Relaxed structures: Fm-3m Au(100) on Cmce Ba5Sb4(100)

10 cells of Au(100) on 1 of Ba5Sb4(100), with [021] along [010]; the film is strained by −0.9% and −1.4% in the plane and +1.8% along its normal. The learned potential PET-MAD placed the film on the substrate, for up to three pairs of terminations. DFT then relaxed up to 6 Å on each side of the interface, with the rest of the substrate held and the rest of the film rigid, and the same atoms of each slab alone.

The interface (Au60Ba30Sb24), relaxed in r2SCAN+rVV10:
114
Lattice="9.0642 0 0 0 9.1066 0 0 0 50.4" pbc="T T F"
Sb 9.062 -0.001 6.641
Sb 4.533 4.553 6.645
Ba 2.857 1.688 7.533
Ba 7.39 2.866 7.54
Ba 1.677 6.245 7.534
Ba 6.205 7.418 7.54
Sb 5.549 1.024 10.039
Sb 1.018 3.528 10.036
Sb 8.053 5.58 10.038
Sb 3.52 8.085 10.043
Ba 4.533 4.554 10.131
Ba 9.063 9.105 10.13
Ba 2.992 1.511 12.678
Ba 7.524 3.042 12.678
Ba 1.54 6.064 12.678
Ba 6.072 7.596 12.678
Sb 0 0 13.614
Sb 4.532 4.553 13.614
Sb 4.532 0 15.444
Sb 0 4.553 15.444
Ba 7.524 1.511 16.379
Ba 2.992 3.042 16.379
Ba 6.072 6.064 16.379
Ba 1.54 7.596 16.379
Ba 4.532 0 18.982
Sb 1.024 1.03 18.982
Sb 5.556 3.524 18.982
Ba 0 4.553 18.982
Sb 3.509 5.583 18.982
Sb 8.041 8.077 18.982
Ba 7.524 1.511 21.584
Ba 2.992 3.042 21.584
Ba 6.072 6.064 21.584
Ba 1.54 7.596 21.584
Sb 4.532 0 22.52
Sb 0 4.553 22.52
Sb 0 0 24.35
Sb 4.532 4.553 24.35
Ba 2.992 1.511 25.285
Ba 7.524 3.042 25.285
Ba 1.54 6.064 25.285
Ba 6.072 7.596 25.285
Ba 4.537 4.553 27.822
Ba 0.001 9.105 27.779
Sb 5.571 1.044 27.882
Sb 1.044 3.511 27.882
Sb 8.028 5.594 27.884
Sb 3.498 8.062 27.884
Ba 3.018 1.472 30.464
Ba 7.611 3.024 30.466
Ba 1.468 6.084 30.464
Ba 6.054 7.636 30.466
Sb 0.005 -0.001 31.327
Sb 4.539 4.552 31.289
Au 7.146 0.905 33.146
Au 0.909 1.935 33.149
Au 0.011 4.55 33.117
Au 8.177 7.164 33.147
Au 1.934 8.196 33.144
Au 4.54 9.102 33.115
Au 3.646 2.732 33.344
Au 6.351 3.648 33.346
Au 2.734 5.452 33.342
Au 5.443 6.366 33.344
Au 2.713 0.936 35.339
Au 8.141 2.71 35.342
Au 0.949 6.388 35.341
Au 6.375 8.162 35.338
Au 0.012 9.102 35.312
Au 5.474 1.757 35.386
Au 1.77 3.617 35.389
Au 7.32 5.481 35.389
Au 3.615 7.34 35.385
Au 4.544 4.549 35.514
Au 7.268 0.87 37.481
Au 0.885 1.813 37.482
Au 3.645 2.704 37.509
Au 6.381 3.642 37.509
Au 0.014 4.549 37.486
Au 2.71 5.455 37.509
Au 5.446 6.393 37.508
Au 8.207 7.284 37.482
Au 1.823 8.227 37.481
Au 4.546 9.101 37.485
Au 2.733 0.904 39.608
Au 5.452 1.815 39.608
Au 8.171 2.725 39.608
Au 1.826 3.636 39.608
Au 4.546 4.547 39.608
Au 7.265 5.457 39.608
Au 0.92 6.368 39.608
Au 3.639 7.279 39.608
Au 6.359 8.189 39.608
Au 0.014 9.1 39.608
Au 7.261 0.896 41.716
Au 0.916 1.806 41.716
Au 3.635 2.717 41.716
Au 6.354 3.627 41.716
Au 0.009 4.538 41.716
Au 2.729 5.449 41.716
Au 5.448 6.36 41.716
Au 8.167 7.27 41.716
Au 1.822 8.181 41.716
Au 4.542 9.091 41.716
Au 2.729 0.897 43.802
Au 5.449 1.808 43.802
Au 8.168 2.718 43.802
Au 1.823 3.629 43.802
Au 4.542 4.54 43.802
Au 7.262 5.45 43.802
Au 0.917 6.361 43.802
Au 3.636 7.272 43.802
Au 6.355 8.182 43.802
Au 0.01 9.093 43.802

The strained slab of Fm-3m Au(100) alone (Au60), relaxed in r2SCAN+rVV10:
60
Lattice="9.0642 0 0 0 9.1066 0 0 0 24" pbc="T T F"
Au 7.275 0.905 6.78
Au 0.931 1.814 6.78
Au 3.65 2.725 6.78
Au 6.369 3.636 6.78
Au 0.024 4.546 6.78
Au 2.744 5.457 6.78
Au 5.463 6.368 6.78
Au 8.182 7.278 6.78
Au 1.837 8.189 6.78
Au 4.556 9.1 6.78
Au 2.742 0.903 8.838
Au 5.461 1.815 8.838
Au 8.18 2.725 8.838
Au 1.835 3.635 8.837
Au 4.554 4.546 8.838
Au 7.273 5.457 8.838
Au 0.929 6.368 8.838
Au 3.648 7.278 8.839
Au 6.367 8.189 8.837
Au 0.022 9.099 8.837
Au 7.271 0.904 10.942
Au 0.925 1.815 10.942
Au 3.644 2.726 10.942
Au 6.364 3.636 10.942
Au 0.019 4.547 10.942
Au 2.738 5.458 10.942
Au 5.458 6.368 10.943
Au 8.177 7.279 10.942
Au 1.831 8.19 10.943
Au 4.551 9.1 10.943
Au 2.737 0.903 13.048
Au 5.456 1.814 13.048
Au 8.175 2.725 13.048
Au 1.83 3.636 13.048
Au 4.55 4.546 13.048
Au 7.269 5.457 13.048
Au 0.924 6.368 13.048
Au 3.643 7.278 13.048
Au 6.362 8.189 13.048
Au 0.018 9.1 13.048
Au 7.265 0.895 15.156
Au 0.92 1.806 15.156
Au 3.639 2.716 15.156
Au 6.359 3.627 15.156
Au 0.013 4.538 15.156
Au 2.733 5.448 15.156
Au 5.452 6.359 15.156
Au 8.171 7.27 15.156
Au 1.826 8.18 15.156
Au 4.546 9.091 15.156
Au 2.733 0.896 17.243
Au 5.453 1.807 17.243
Au 8.172 2.718 17.243
Au 1.827 3.628 17.243
Au 4.546 4.539 17.243
Au 7.266 5.45 17.243
Au 0.921 6.36 17.243
Au 3.64 7.271 17.243
Au 6.359 8.182 17.243
Au 0.014 9.092 17.243
